Relaxed point defects in RuTeS (Pbca)

Each is one defect in a periodic cell, named by the atoms that it adds and removes. Nearby atoms may have rearranged, and its site needn't be the most stable one. Unless it was free, the lattice is the bulk crystal's, which may come from another functional.

One Te vacancy (Ru32S32Te31), relaxed in r2SCAN+rVV10:
95
Lattice="0 12.2913 0 0 -6.1456 -12.0669 -12.0803 18.4369 0" pbc="T T T"
S -2.251 -1.17 -11.275
S -0.759 1.939 -11.268
S -2.288 4.953 -11.293
S -6.79 8.052 -11.267
S -8.269 11.137 -11.294
S -6.839 14.201 -11.27
S -8.334 17.285 -11.259
S -0.567 -4.413 -11.148
Ru -0.146 4.057 -10.703
Ru -8.911 13.353 -10.674
Ru -0.058 -2.029 -10.624
Ru -2.943 1.069 -10.633
Ru -6.153 4.127 -10.628
Ru -2.912 7.174 -10.623
Ru -6.105 10.272 -10.638
Ru -8.987 19.513 -10.63
Te -3.766 3.433 -9.918
Te -5.303 6.503 -9.921
Te -3.712 9.561 -9.933
Te -5.321 12.642 -9.914
Te -9.8 15.689 -9.903
Te -11.359 18.784 -9.914
Te -9.812 21.926 -9.932
Te -0.721 -2.708 -8.154
Te -2.303 0.368 -8.181
Te -0.731 3.437 -8.214
Te -2.243 6.504 -8.197
Te -6.759 9.583 -8.187
Te -8.375 12.662 -8.196
Te -6.772 15.73 -8.171
Te -8.34 18.809 -8.184
Ru -3.099 4.138 -7.472
Ru -5.958 7.209 -7.469
Ru -9.144 10.293 -7.478
Ru -3.096 10.283 -7.472
Ru -5.977 13.354 -7.464
Ru -9.143 16.435 -7.454
Ru -12.003 19.511 -7.469
Ru -11.996 25.705 -7.353
S -3.763 8.054 -6.854
S -11.313 23.43 -6.88
S -5.285 4.991 -6.832
S -5.293 11.133 -6.833
S -9.817 14.24 -6.793
S -3.781 14.208 -6.83
S -11.33 17.299 -6.826
S -9.814 20.361 -6.836
S -0.761 7.286 -5.255
S -0.753 1.169 -5.241
S -2.266 4.227 -5.248
S -8.309 10.379 -5.248
S -2.27 10.383 -5.243
S -6.796 13.448 -5.234
S -8.306 16.532 -5.229
S -6.791 19.595 -5.242
Ru -0.079 -1.053 -4.599
Ru -0.082 5.109 -4.628
Ru -2.93 8.153 -4.618
Ru -6.121 11.225 -4.601
Ru -8.981 14.311 -4.585
Ru -2.943 14.301 -4.599
Ru -6.115 17.374 -4.602
Ru -8.984 20.456 -4.609
Te -3.732 5.778 -3.893
Te -5.316 8.85 -3.888
Te -3.744 11.929 -3.887
Te -5.318 14.998 -3.882
Te -9.782 18.085 -3.887
Te -11.365 21.154 -3.882
Te -9.782 24.224 -3.889
Te -11.362 27.307 -3.874
Te -2.311 8.853 -2.152
Te -0.731 11.946 -2.154
Te -6.753 18.067 -2.153
Te -8.347 21.149 -2.158
Te -2.285 2.7 -2.126
Te -0.715 5.782 -2.144
Te -6.767 11.925 -2.144
Te -8.342 14.999 -2.136
Ru -3.093 5.082 -1.437
Ru -3.11 11.221 -1.437
Ru -5.963 14.296 -1.43
Ru -9.13 17.382 -1.432
Ru -5.978 20.437 -1.429
Ru -11.99 20.45 -1.433
Ru -9.147 23.517 -1.423
Ru -12.024 26.601 -1.398
S -3.78 7.299 -0.796
S -5.306 10.37 -0.794
S -3.761 13.446 -0.78
S -5.276 16.513 -0.799
S -9.798 19.599 -0.799
S -11.333 22.646 -0.774
S -9.824 25.746 -0.781
S -11.332 28.857 -0.811
